Relaxed structures from a DFT study of the reaction O-Hf(NMe2)3* + H2O → O-Hf(NMe2)2(OH)* + HNMe2 (co-reactant's ligand exchange; following O-H* + Hf(NMe2)4 → O-Hf(NMe2)3* + HNMe2; the grafted Hf is bonded to one O and two OH of the surface) on hydroxylated hexagonal La2O3(0001), with 10.0 OH per nm²

They can include metastable forms and reference structures, such as a clean host or a free molecule. Learned potentials proposed many of the starting structures, and made any amorphous part.

A slab (C6H31HfLa36N3O61), relaxed in r2SCAN+rVV10 with the first 45 atoms held:
138
Lattice="11.7859 0 0 -5.893 10.2069 0 0 0 30" pbc="T T F"
O 1.963 1.134 6
O 5.892 1.134 6
O 9.82 1.134 6
O -0.001 4.536 6
O 3.927 4.536 6
O 7.856 4.536 6
O -1.966 7.938 6
O 1.963 7.938 6
O 5.892 7.938 6
La -0.001 2.267 6.603
La 3.928 2.267 6.603
La 7.856 2.267 6.603
La -1.965 5.67 6.603
La 1.963 5.67 6.603
La 5.892 5.67 6.603
La -3.93 9.072 6.603
La -0.001 9.072 6.603
La 3.928 9.072 6.603
O 3.926 0 8.106
O 7.855 0 8.106
O 11.784 0 8.106
O 1.962 3.402 8.106
O 5.891 3.402 8.106
O 9.82 3.402 8.106
O -0.002 6.805 8.106
O 3.926 6.805 8.106
O 7.855 6.805 8.106
La 1.96 1.131 9.585
La 5.888 1.131 9.585
La 9.817 1.131 9.585
La -0.005 4.533 9.585
La 3.924 4.533 9.585
La 7.853 4.533 9.585
La -1.969 7.936 9.585
La 1.96 7.936 9.585
La 5.888 7.936 9.585
O -0.004 2.265 10.241
O 3.924 2.265 10.241
O 7.853 2.265 10.241
O -1.968 5.668 10.241
O 1.96 5.668 10.241
O 5.889 5.668 10.241
O -3.933 9.07 10.241
O -0.004 9.07 10.241
O 3.924 9.07 10.241
O 5.895 7.946 11.948
O 5.875 1.033 12.008
O 1.905 1.18 12.037
O 9.873 1.19 12.025
O 3.998 4.543 12.094
O 7.786 4.572 12.088
O -1.935 7.884 12.158
O 1.931 7.885 12.151
O -0.008 4.578 12.272
La 3.924 2.204 12.707
La 7.837 2.213 12.682
La 2.072 5.621 12.745
La 5.883 5.798 12.748
La -3.996 9.113 12.743
La 0.002 9.062 12.675
La 3.992 9.117 12.723
La -0.01 2.244 12.773
La -2.072 5.625 12.765
O 5.876 9.967 14.229
O 8.177 0.166 14.345
O 5.885 2.665 14.275
O 9.177 3.248 14.339
O -4.079 7.209 14.29
O 4.111 7.227 14.253
O 2.619 3.182 14.404
O 3.536 0.069 14.47
H 5.888 3.56 14.698
O -0.009 8.611 15.019
O 1.747 5.779 15.108
O -0.044 2.494 15.226
O 5.888 5.13 15.238
O -1.725 5.853 15.216
La 9.738 1.352 15.737
La 1.917 1.366 15.816
La 5.878 7.773 15.792
La 2.162 8.012 15.759
La -2.182 8.063 15.776
La 5.941 0.705 15.887
La 3.716 4.578 15.945
La 8.061 4.623 15.888
La 0.014 4.658 16.124
O 7.554 2.379 16.741
O -4.105 9.343 16.821
O 4.172 2.188 16.854
O 4.5 9.515 16.972
O 7.811 6.59 17.24
O 3.924 6.681 17.172
O 1.605 9.751 17.283
O 1.859 3.74 17.433
O -1.688 3.393 17.464
O 0.582 7.021 17.551
O -1.145 9.403 17.62
H 7.648 2.122 17.667
H 3.865 9.301 17.669
H 11.471 0.456 17.819
H 4.167 2.174 17.818
H -4.244 9.243 17.768
O 0.258 1.245 17.983
H -0.336 2.02 18.03
H 3.631 6.997 18.043
H 1.054 6.432 18.156
H -3.885 6.786 18.177
H -1.809 9.776 18.208
H 1.925 3.418 18.336
H 9.694 3.474 18.334
H -1.714 6.711 18.672
Hf 0.668 8.885 18.878
H 8.178 1.326 19.437
H 6.861 2.529 19.557
H 3.594 9.847 19.614
N 2.474 8.063 19.684
C -1.692 6.859 19.756
N 6.302 0.508 19.891
H 4.575 8.392 19.86
C 7.258 1.58 19.975
H 4.605 1.774 20.06
H 3.393 6.194 20.14
H -2.706 7.181 20.08
N -0.668 7.791 20.115
C 3.604 8.866 20.099
H -1.541 5.861 20.215
H 1.613 6.2 20.162
C 2.502 6.797 20.391
H 4.352 0.068 20.517
C 5.073 0.889 20.541
H 7.55 1.81 21.014
H 3.609 9.051 21.187
H 2.517 6.931 21.485
H 5.218 1.167 21.598
C -0.551 7.898 21.552
H 0.241 8.602 21.823
H -0.309 6.929 22.022
H -1.483 8.253 22.028

A slab (C6H31HfLa36N3O61), relaxed in r2SCAN+rVV10 with the first 45 atoms held:
138
Lattice="11.7859 0 0 -5.893 10.2069 0 0 0 30" pbc="T T F"
O 1.963 1.134 6
O 5.892 1.134 6
O 9.82 1.134 6
O -0.001 4.536 6
O 3.927 4.536 6
O 7.856 4.536 6
O -1.966 7.938 6
O 1.963 7.938 6
O 5.892 7.938 6
La -0.001 2.267 6.603
La 3.928 2.267 6.603
La 7.856 2.267 6.603
La -1.965 5.67 6.603
La 1.963 5.67 6.603
La 5.892 5.67 6.603
La -3.93 9.072 6.603
La -0.001 9.072 6.603
La 3.928 9.072 6.603
O 3.926 0 8.106
O 7.855 0 8.106
O 11.784 0 8.106
O 1.962 3.402 8.106
O 5.891 3.402 8.106
O 9.82 3.402 8.106
O -0.002 6.805 8.106
O 3.926 6.805 8.106
O 7.855 6.805 8.106
La 1.96 1.131 9.585
La 5.888 1.131 9.585
La 9.817 1.131 9.585
La -0.005 4.533 9.585
La 3.924 4.533 9.585
La 7.853 4.533 9.585
La -1.969 7.936 9.585
La 1.96 7.936 9.585
La 5.888 7.936 9.585
O -0.004 2.265 10.241
O 3.924 2.265 10.241
O 7.853 2.265 10.241
O -1.968 5.668 10.241
O 1.96 5.668 10.241
O 5.889 5.668 10.241
O -3.933 9.07 10.241
O -0.004 9.07 10.241
O 3.924 9.07 10.241
O 5.867 1.038 12.014
O 1.9 1.165 12.039
O 9.887 1.198 12.032
O 5.894 7.944 11.954
O 3.968 4.561 12.1
O 7.781 4.573 12.092
O -1.915 7.873 12.12
O 1.938 7.894 12.137
O 0.001 4.567 12.292
La 3.905 2.221 12.687
La 7.839 2.21 12.679
La -2.067 5.636 12.75
La 5.873 5.793 12.727
La -3.963 9.083 12.738
La 0.004 9.06 12.665
La 3.991 9.128 12.725
La 0 2.241 12.799
La 2.057 5.638 12.791
O 5.86 2.732 14.239
O 6.035 9.908 14.22
O 2.488 3.165 14.349
O -4.026 7.147 14.309
O 4.044 7.32 14.264
O 3.607 0.074 14.443
O 8.148 0.216 14.367
O 9.132 3.219 14.367
H 5.848 3.639 14.645
O 0.013 8.593 15
O 5.81 5.173 15.163
O -1.694 5.828 15.158
O 1.74 5.79 15.207
O -0.146 2.381 15.339
La 1.882 1.277 15.703
La 5.889 7.808 15.744
La 5.874 0.727 15.761
La 8.024 4.701 15.791
La 2.178 8.015 15.836
La 9.591 1.418 15.869
La -2.067 7.999 15.877
La 3.702 4.524 15.98
La -0.01 4.609 16.165
O 4.062 2.083 16.734
O 4.385 9.482 16.797
O 7.242 2.54 16.879
O -4.085 9.364 16.897
O 4.012 6.66 17.132
O 7.741 6.559 17.304
O 1.505 9.839 17.263
O 1.778 3.523 17.413
O -1.959 3.612 17.362
O -0.048 7.067 17.446
H 7.461 2.139 17.73
H 4.13 2.24 17.681
H 6.046 3.593 17.735
H 4.033 9.276 17.671
O -1.183 9.616 17.655
H -4.197 9.06 17.802
H 3.588 6.964 17.955
O 5.344 4.168 18.123
H -1.896 10.107 18.072
H 5.712 5.06 18.184
H 7.903 6.663 18.246
H 2.004 3.412 18.34
H 9.527 3.573 18.274
H -0.377 6.772 18.312
Hf 0.562 8.989 18.825
H -2.636 8.103 19.017
H 8.496 1.11 19.12
H 1.312 5.834 19.24
N 2.255 7.714 19.303
H 3.054 5.751 19.531
C 2.14 6.335 19.745
H 3.492 9.382 19.698
H 7.497 2.411 19.833
H 4.327 7.82 19.806
N 6.737 0.441 20.049
C 7.841 1.366 19.961
C -2.28 7.804 20.007
C 3.369 8.338 20.001
N -0.871 8.045 20.116
H -2.552 6.739 20.158
H 1.973 6.254 20.831
H -2.868 8.37 20.754
H 8.466 1.361 20.869
H 5.5 1.866 21.003
C 5.867 0.836 21.14
H 3.236 8.341 21.096
H 5.005 0.171 21.198
C -0.415 7.71 21.45
H 0.64 7.973 21.577
H -0.519 6.636 21.677
H 6.383 0.811 22.113
H -0.98 8.253 22.227

A slab (C6H31HfLa36N3O61), relaxed in r2SCAN+rVV10 with the first 45 atoms held:
138
Lattice="11.7859 0 0 -5.893 10.2069 0 0 0 30" pbc="T T F"
O 1.963 1.134 6
O 5.892 1.134 6
O 9.82 1.134 6
O -0.001 4.536 6
O 3.927 4.536 6
O 7.856 4.536 6
O -1.966 7.938 6
O 1.963 7.938 6
O 5.892 7.938 6
La -0.001 2.267 6.603
La 3.928 2.267 6.603
La 7.856 2.267 6.603
La -1.965 5.67 6.603
La 1.963 5.67 6.603
La 5.892 5.67 6.603
La -3.93 9.072 6.603
La -0.001 9.072 6.603
La 3.928 9.072 6.603
O 3.926 0 8.106
O 7.855 0 8.106
O 11.784 0 8.106
O 1.962 3.402 8.106
O 5.891 3.402 8.106
O 9.82 3.402 8.106
O -0.002 6.805 8.106
O 3.926 6.805 8.106
O 7.855 6.805 8.106
La 1.96 1.131 9.585
La 5.888 1.131 9.585
La 9.817 1.131 9.585
La -0.005 4.533 9.585
La 3.924 4.533 9.585
La 7.853 4.533 9.585
La -1.969 7.936 9.585
La 1.96 7.936 9.585
La 5.888 7.936 9.585
O -0.004 2.265 10.241
O 3.924 2.265 10.241
O 7.853 2.265 10.241
O -1.968 5.668 10.241
O 1.96 5.668 10.241
O 5.889 5.668 10.241
O -3.933 9.07 10.241
O -0.004 9.07 10.241
O 3.924 9.07 10.241
O 5.899 7.927 11.948
O 5.858 1.061 12.014
O 1.894 1.159 12.042
O 9.889 1.181 12.027
O 3.97 4.555 12.103
O 7.784 4.565 12.08
O -1.896 7.871 12.116
O 1.944 7.923 12.13
O -0.008 4.56 12.29
La 3.887 2.229 12.692
La 7.848 2.211 12.688
La 5.878 5.776 12.731
La -3.949 9.058 12.718
La 0.003 9.088 12.675
La 4.004 9.111 12.732
La -0.01 2.244 12.79
La -2.074 5.635 12.754
La 2.051 5.661 12.753
O 5.834 2.768 14.223
O 4.075 7.244 14.237
O 6.093 9.85 14.223
O 9.198 3.252 14.339
O -3.988 7.094 14.282
O 3.617 0.08 14.4
O 8.164 0.228 14.353
O 2.404 3.209 14.361
H 5.859 3.644 14.688
O 0.004 8.693 15.018
O 1.707 5.866 15.108
O 5.833 5.183 15.236
O -1.611 5.848 15.173
O -0.135 2.311 15.354
La 1.857 1.147 15.642
La 5.905 7.751 15.746
La 5.833 0.802 15.819
La 8.066 4.712 15.813
La 2.148 8.075 15.833
La 9.553 1.411 15.901
La 3.66 4.619 15.884
La -2.044 7.997 15.881
La 0.042 4.536 16.019
O 3.976 2.273 16.732
O 7.373 2.527 16.722
O 4.383 9.453 16.729
O -4.107 9.262 16.815
O 3.942 6.663 17.17
O 7.87 6.576 17.279
O 1.509 9.915 17.259
O -1.857 3.636 17.364
O 0.208 7.267 17.457
H 4.062 9.247 17.614
O -1.255 9.655 17.635
H 3.845 2.196 17.684
H 7.405 2.343 17.668
O 1.848 4.291 17.733
H -4.098 9.075 17.758
H 3.612 6.987 18.022
H -1.936 10.112 18.137
O 1.581 1.804 18.217
H 1.667 2.822 18.182
H 0.249 6.629 18.18
H 7.868 6.669 18.235
H -2.104 3.72 18.29
H 2.083 4.877 18.459
H 0.816 1.607 18.763
H -1.909 6.862 18.808
Hf 0.55 9.073 18.836
H 8.14 1.473 19.385
H 3.511 9.913 19.386
N 2.384 8.142 19.502
H 6.837 2.675 19.605
H 4.49 8.455 19.671
N 6.29 0.648 19.927
C -1.781 7.022 19.882
C 3.522 8.944 19.897
C 7.253 1.716 19.98
H 1.504 6.308 20.032
H 3.291 6.272 19.992
N -0.692 7.917 20.137
H 4.618 1.923 20.21
C 2.406 6.893 20.236
H -1.631 6.025 20.343
H -2.747 7.39 20.285
H 4.362 0.212 20.625
C 5.093 1.024 20.646
H 7.601 1.925 21.005
H 3.534 9.159 20.979
H 2.439 7.044 21.328
C -0.46 8.023 21.562
H 5.294 1.262 21.703
H 0.37 8.706 21.77
H -0.211 7.048 22.016
H -1.343 8.405 22.105

A slab (C6H29HfLa36N3O60), relaxed in r2SCAN+rVV10 with the first 45 atoms held:
135
Lattice="11.7859 0 0 -5.893 10.2069 0 0 0 30" pbc="T T F"
O 1.963 1.134 6
O 5.892 1.134 6
O 9.82 1.134 6
O -0.001 4.536 6
O 3.927 4.536 6
O 7.856 4.536 6
O -1.966 7.938 6
O 1.963 7.938 6
O 5.892 7.938 6
La -0.001 2.267 6.603
La 3.928 2.267 6.603
La 7.856 2.267 6.603
La -1.965 5.67 6.603
La 1.963 5.67 6.603
La 5.892 5.67 6.603
La -3.93 9.072 6.603
La -0.001 9.072 6.603
La 3.928 9.072 6.603
O 3.926 0 8.106
O 7.855 0 8.106
O 11.784 0 8.106
O 1.962 3.402 8.106
O 5.891 3.402 8.106
O 9.82 3.402 8.106
O -0.002 6.805 8.106
O 3.926 6.805 8.106
O 7.855 6.805 8.106
La 1.96 1.131 9.585
La 5.888 1.131 9.585
La 9.817 1.131 9.585
La -0.005 4.533 9.585
La 3.924 4.533 9.585
La 7.853 4.533 9.585
La -1.969 7.936 9.585
La 1.96 7.936 9.585
La 5.888 7.936 9.585
O -0.004 2.265 10.241
O 3.924 2.265 10.241
O 7.853 2.265 10.241
O -1.968 5.668 10.241
O 1.96 5.668 10.241
O 5.889 5.668 10.241
O -3.933 9.07 10.241
O -0.004 9.07 10.241
O 3.924 9.07 10.241
O 5.89 7.934 11.945
O 5.866 1.05 12.011
O 1.901 1.171 12.027
O 9.882 1.192 12.027
O 3.975 4.553 12.103
O 7.779 4.572 12.087
O -1.904 7.871 12.14
O 1.946 7.907 12.144
O -0.003 4.556 12.299
La 3.905 2.22 12.686
La 7.841 2.217 12.693
La 5.874 5.787 12.743
La -3.972 9.083 12.712
La 0.011 9.076 12.672
La 4.004 9.125 12.729
La -0.009 2.224 12.8
La -2.069 5.622 12.756
La 2.056 5.643 12.76
O 5.837 2.735 14.243
O 4.103 7.273 14.249
O -5.725 9.933 14.178
O -4.039 7.139 14.288
O 3.567 0.061 14.42
O 8.149 0.24 14.353
O 2.479 3.155 14.372
O 9.178 3.265 14.354
H 5.862 3.615 14.697
O 0.007 8.641 15.011
O 1.761 5.792 15.131
O 5.831 5.171 15.249
O -1.653 5.875 15.174
O -0.129 2.353 15.374
La 1.876 1.232 15.674
La 5.882 0.748 15.842
La 8.053 4.714 15.841
La 5.887 7.768 15.763
La -2.124 8.046 15.774
La 2.174 8.047 15.811
La 9.563 1.421 15.893
La 3.671 4.551 15.945
La 0.016 4.581 16.082
O 7.376 2.51 16.737
O 4.364 9.447 16.703
O 4.045 2.159 16.8
O -4.125 9.393 16.906
O 3.95 6.645 17.181
O 7.856 6.673 17.256
O 1.552 9.875 17.265
O -1.907 3.666 17.378
O 1.815 3.844 17.525
O 0.51 7.145 17.541
H 4.028 9.275 17.591
O -1.198 9.47 17.586
H 7.424 2.333 17.684
H -4.118 8.92 17.743
H 4.025 2.133 17.764
H 3.669 6.916 18.065
H -1.9 9.878 18.102
H 0.865 6.512 18.18
H -3.822 6.657 18.212
H -2.082 3.68 18.323
H 1.953 3.629 18.45
H -1.647 6.656 18.73
Hf 0.607 9.004 18.855
H 3.537 10.055 19.346
H 8.01 1.494 19.51
H 6.664 2.666 19.562
H 4.55 8.625 19.648
N 2.443 8.292 19.675
N 6.131 0.628 19.844
C -1.629 6.849 19.807
H 4.386 1.84 19.922
C 3.598 9.123 19.918
C 7.054 1.72 19.995
H -2.656 7.13 20.125
N -0.657 7.852 20.124
H 3.436 6.482 20.203
H -1.423 5.882 20.309
H 1.659 6.455 20.326
H 4.168 0.123 20.365
C 4.859 0.968 20.425
C 2.544 7.082 20.465
H 3.697 9.409 20.979
H 7.278 1.949 21.051
H 4.937 1.25 21.489
H 2.625 7.292 21.545
C -0.567 8.035 21.556
H 0.177 8.798 21.801
H -1.527 8.354 22.002
H -0.275 7.106 22.076

A slab (C4H24HfLa36N2O61), relaxed in r2SCAN+rVV10 with the first 45 atoms held:
128
Lattice="11.7859 0 0 -5.893 10.2069 0 0 0 30" pbc="T T F"
O 1.963 1.134 6
O 5.892 1.134 6
O 9.82 1.134 6
O -0.001 4.536 6
O 3.927 4.536 6
O 7.856 4.536 6
O -1.966 7.938 6
O 1.963 7.938 6
O 5.892 7.938 6
La -0.001 2.267 6.603
La 3.928 2.267 6.603
La 7.856 2.267 6.603
La -1.965 5.67 6.603
La 1.963 5.67 6.603
La 5.892 5.67 6.603
La -3.93 9.072 6.603
La -0.001 9.072 6.603
La 3.928 9.072 6.603
O 3.926 0 8.106
O 7.855 0 8.106
O 11.784 0 8.106
O 1.962 3.402 8.106
O 5.891 3.402 8.106
O 9.82 3.402 8.106
O -0.002 6.805 8.106
O 3.926 6.805 8.106
O 7.855 6.805 8.106
La 1.96 1.131 9.585
La 5.888 1.131 9.585
La 9.817 1.131 9.585
La -0.005 4.533 9.585
La 3.924 4.533 9.585
La 7.853 4.533 9.585
La -1.969 7.936 9.585
La 1.96 7.936 9.585
La 5.888 7.936 9.585
O -0.004 2.265 10.241
O 3.924 2.265 10.241
O 7.853 2.265 10.241
O -1.968 5.668 10.241
O 1.96 5.668 10.241
O 5.889 5.668 10.241
O -3.933 9.07 10.241
O -0.004 9.07 10.241
O 3.924 9.07 10.241
O 5.898 7.916 11.946
O 5.866 1.065 12.029
O 1.896 1.152 12.035
O 9.889 1.182 12.018
O 3.965 4.557 12.099
O 7.786 4.581 12.076
O -1.907 7.883 12.118
O 1.945 7.909 12.127
O -0.014 4.563 12.365
La 3.887 2.231 12.683
La 7.864 2.234 12.689
La 5.875 5.772 12.747
La -3.964 9.062 12.74
La 0.013 9.079 12.653
La 4.006 9.111 12.728
La -0.007 2.222 12.786
La -2.089 5.653 12.776
La 2.056 5.657 12.762
O 5.843 2.83 14.179
O 4.058 7.244 14.247
O 6.044 9.776 14.229
O 8.157 0.247 14.3
O -4.003 7.13 14.309
O 2.405 3.185 14.351
O 9.2 3.298 14.372
O 3.592 0.125 14.451
H 5.86 3.688 14.681
O -0.006 8.657 14.981
O 1.705 5.813 15.145
O -1.657 5.897 15.202
O -0.163 2.197 15.298
O 5.828 5.203 15.266
La 5.856 0.813 15.706
La 1.907 1.257 15.729
La 5.889 7.805 15.749
La 2.147 8.042 15.807
La 9.508 1.359 15.933
La -0.026 4.44 15.887
La 3.648 4.61 15.922
La 8.054 4.726 15.87
La -2.04 8.038 15.9
O 4.104 2.252 16.738
O 7.346 2.539 16.741
O 4.356 9.43 16.823
O -4.05 9.402 16.945
O 1.557 9.978 17.096
O 3.896 6.621 17.194
O -1.858 3.628 17.338
O 7.898 6.683 17.31
O 1.719 3.618 17.363
O 0.339 7.36 17.527
O -1.125 9.721 17.637
H 4.157 2.205 17.699
H 7.317 2.231 17.657
H 3.967 9.23 17.691
H -4.121 8.903 17.764
H 3.64 7.037 18.032
H -1.894 10.029 18.124
H 0.52 6.676 18.182
H 1.801 3.487 18.31
H -2.033 3.584 18.282
H 7.91 6.622 18.27
Hf 0.698 9.232 18.778
H -1.725 7.122 18.982
O 2.581 8.466 19.167
H 8.711 1.16 19.438
H 7.775 2.669 19.638
N 6.673 0.853 19.81
C 7.881 1.62 19.985
C -1.604 7.357 20.044
H 2.747 8.036 20.01
H 5.328 2.472 20.083
N -0.499 8.256 20.242
H 4.667 0.847 20.405
H -2.562 7.777 20.411
C 5.563 1.469 20.491
H -1.473 6.398 20.577
H 8.187 1.687 21.043
H 5.753 1.615 21.568
C -0.302 8.497 21.655
H 0.52 9.199 21.817
H -1.199 8.925 22.137
H -0.067 7.57 22.206

A slab (C4H24HfLa36N2O61), relaxed in r2SCAN+rVV10 with the first 45 atoms held:
128
Lattice="11.7859 0 0 -5.893 10.2069 0 0 0 30" pbc="T T F"
O 1.963 1.134 6
O 5.892 1.134 6
O 9.82 1.134 6
O -0.001 4.536 6
O 3.927 4.536 6
O 7.856 4.536 6
O -1.966 7.938 6
O 1.963 7.938 6
O 5.892 7.938 6
La -0.001 2.267 6.603
La 3.928 2.267 6.603
La 7.856 2.267 6.603
La -1.965 5.67 6.603
La 1.963 5.67 6.603
La 5.892 5.67 6.603
La -3.93 9.072 6.603
La -0.001 9.072 6.603
La 3.928 9.072 6.603
O 3.926 0 8.106
O 7.855 0 8.106
O 11.784 0 8.106
O 1.962 3.402 8.106
O 5.891 3.402 8.106
O 9.82 3.402 8.106
O -0.002 6.805 8.106
O 3.926 6.805 8.106
O 7.855 6.805 8.106
La 1.96 1.131 9.585
La 5.888 1.131 9.585
La 9.817 1.131 9.585
La -0.005 4.533 9.585
La 3.924 4.533 9.585
La 7.853 4.533 9.585
La -1.969 7.936 9.585
La 1.96 7.936 9.585
La 5.888 7.936 9.585
O -0.004 2.265 10.241
O 3.924 2.265 10.241
O 7.853 2.265 10.241
O -1.968 5.668 10.241
O 1.96 5.668 10.241
O 5.889 5.668 10.241
O -3.933 9.07 10.241
O -0.004 9.07 10.241
O 3.924 9.07 10.241
O 5.898 7.916 11.946
O 5.866 1.065 12.028
O 1.896 1.153 12.035
O 9.888 1.183 12.017
O 3.966 4.556 12.1
O 7.787 4.582 12.076
O -1.907 7.885 12.118
O 1.944 7.909 12.127
O -0.013 4.562 12.362
La 3.887 2.23 12.683
La 7.862 2.235 12.69
La 5.875 5.773 12.747
La -3.965 9.063 12.741
La 0.014 9.08 12.655
La 4.005 9.112 12.729
La -0.008 2.221 12.788
La -2.087 5.654 12.775
La 2.057 5.657 12.761
O 5.845 2.825 14.18
O 4.058 7.245 14.247
O 6.039 9.782 14.225
O 8.157 0.246 14.301
O -4.004 7.133 14.309
O 2.41 3.183 14.353
O 9.201 3.298 14.371
O 3.591 0.122 14.451
H 5.862 3.684 14.681
O -0.006 8.656 14.982
O 1.707 5.811 15.143
O -1.658 5.897 15.2
O -0.161 2.204 15.299
O 5.829 5.202 15.264
La 5.858 0.809 15.709
La 1.908 1.258 15.73
La 5.888 7.805 15.751
La 2.147 8.041 15.807
La 9.512 1.359 15.929
La -0.025 4.447 15.895
La 3.649 4.609 15.923
La 8.055 4.726 15.869
La -2.043 8.038 15.897
O 4.106 2.249 16.74
O 7.35 2.537 16.736
O 4.355 9.43 16.822
O -4.055 9.402 16.942
O 1.554 9.973 17.102
O 3.899 6.622 17.192
O -1.86 3.629 17.34
O 7.895 6.682 17.31
O 1.722 3.618 17.365
O 0.337 7.349 17.522
O -1.129 9.712 17.639
H 4.16 2.203 17.701
H 7.328 2.239 17.655
H 3.966 9.231 17.69
H -4.121 8.901 17.761
H 3.64 7.036 18.03
H -1.895 10.026 18.127
H 0.517 6.67 18.183
H 1.812 3.485 18.312
H -2.034 3.588 18.284
H 7.911 6.622 18.27
Hf 0.694 9.219 18.78
H -1.725 7.1 18.974
O 2.579 8.456 19.166
H 8.688 1.165 19.433
H 7.734 2.662 19.643
N 6.657 0.832 19.824
C 7.857 1.614 19.989
C -1.601 7.327 20.037
H 2.747 8.026 20.008
H 5.296 2.435 20.113
N -0.498 8.228 20.239
H 4.657 0.802 20.435
H -2.559 7.742 20.41
C 5.546 1.434 20.516
H -1.467 6.364 20.563
H 8.173 1.684 21.043
H 5.743 1.578 21.592
C -0.296 8.455 21.653
H 0.526 9.158 21.818
H -1.191 8.876 22.143
H -0.055 7.523 22.194

A slab (C4H24HfLa36N2O61), relaxed in r2SCAN+rVV10 with the first 45 atoms held:
128
Lattice="11.7859 0 0 -5.893 10.2069 0 0 0 30" pbc="T T F"
O 1.963 1.134 6
O 5.892 1.134 6
O 9.82 1.134 6
O -0.001 4.536 6
O 3.927 4.536 6
O 7.856 4.536 6
O -1.966 7.938 6
O 1.963 7.938 6
O 5.892 7.938 6
La -0.001 2.267 6.603
La 3.928 2.267 6.603
La 7.856 2.267 6.603
La -1.965 5.67 6.603
La 1.963 5.67 6.603
La 5.892 5.67 6.603
La -3.93 9.072 6.603
La -0.001 9.072 6.603
La 3.928 9.072 6.603
O 3.926 0 8.106
O 7.855 0 8.106
O 11.784 0 8.106
O 1.962 3.402 8.106
O 5.891 3.402 8.106
O 9.82 3.402 8.106
O -0.002 6.805 8.106
O 3.926 6.805 8.106
O 7.855 6.805 8.106
La 1.96 1.131 9.585
La 5.888 1.131 9.585
La 9.817 1.131 9.585
La -0.005 4.533 9.585
La 3.924 4.533 9.585
La 7.853 4.533 9.585
La -1.969 7.936 9.585
La 1.96 7.936 9.585
La 5.888 7.936 9.585
O -0.004 2.265 10.241
O 3.924 2.265 10.241
O 7.853 2.265 10.241
O -1.968 5.668 10.241
O 1.96 5.668 10.241
O 5.889 5.668 10.241
O -3.933 9.07 10.241
O -0.004 9.07 10.241
O 3.924 9.07 10.241
O 5.898 7.915 11.946
O 1.897 1.15 12.035
O 5.866 1.067 12.03
O 9.89 1.181 12.017
O 3.964 4.556 12.1
O 7.787 4.58 12.074
O -1.906 7.886 12.114
O 1.945 7.911 12.124
O -0.014 4.564 12.375
La 3.885 2.231 12.683
La 7.866 2.235 12.688
La 5.876 5.771 12.746
La -3.964 9.058 12.742
La 0.012 9.081 12.652
La 4.005 9.109 12.729
La -0.005 2.221 12.783
La -2.092 5.657 12.776
La 2.057 5.66 12.762
O 5.847 2.836 14.176
O 4.051 7.243 14.248
O 6.046 9.761 14.231
O 8.157 0.252 14.301
O 2.394 3.187 14.349
O -4.005 7.116 14.301
O 9.207 3.303 14.372
O 3.596 0.131 14.451
H 5.857 3.693 14.681
O -0.005 8.663 14.98
O 1.698 5.818 15.145
O -1.657 5.901 15.202
O -0.165 2.18 15.292
O 5.824 5.203 15.268
La 5.856 0.82 15.699
La 1.91 1.254 15.731
La 5.889 7.804 15.746
La 2.142 8.042 15.814
La 9.506 1.359 15.934
La -0.03 4.429 15.864
La 3.642 4.615 15.919
La 8.053 4.728 15.864
La -2.024 8.036 15.916
O 4.105 2.262 16.729
O 7.346 2.544 16.744
O 4.353 9.427 16.823
O -4.045 9.398 16.944
O 1.551 9.983 17.097
O 3.892 6.619 17.195
O -1.853 3.63 17.331
O 7.897 6.683 17.314
O 1.711 3.613 17.354
O 0.294 7.377 17.516
O -1.128 9.75 17.644
H 4.159 2.212 17.689
H 7.312 2.235 17.659
H 3.967 9.223 17.692
H -4.116 8.88 17.752
H 3.629 7.036 18.031
H -1.904 10.046 18.127
H 0.445 6.688 18.173
H 1.777 3.496 18.304
H -2.023 3.583 18.275
H 7.893 6.599 18.272
Hf 0.69 9.244 18.779
H -1.784 7.189 18.996
O 2.56 8.435 19.151
H 8.755 1.116 19.418
H 7.858 2.644 19.643
N 6.716 0.854 19.822
C 7.945 1.591 19.982
H 2.713 7.987 19.988
H 5.415 2.499 20.144
C -1.633 7.4 20.059
N -0.511 8.28 20.247
H 4.722 0.885 20.452
C 5.634 1.485 20.533
H -2.576 7.825 20.458
H -1.502 6.428 20.569
H 8.269 1.643 21.035
H 5.847 1.608 21.608
C -0.282 8.497 21.659
H 0.555 9.184 21.813
H -0.05 7.559 22.192
H -1.162 8.933 22.165
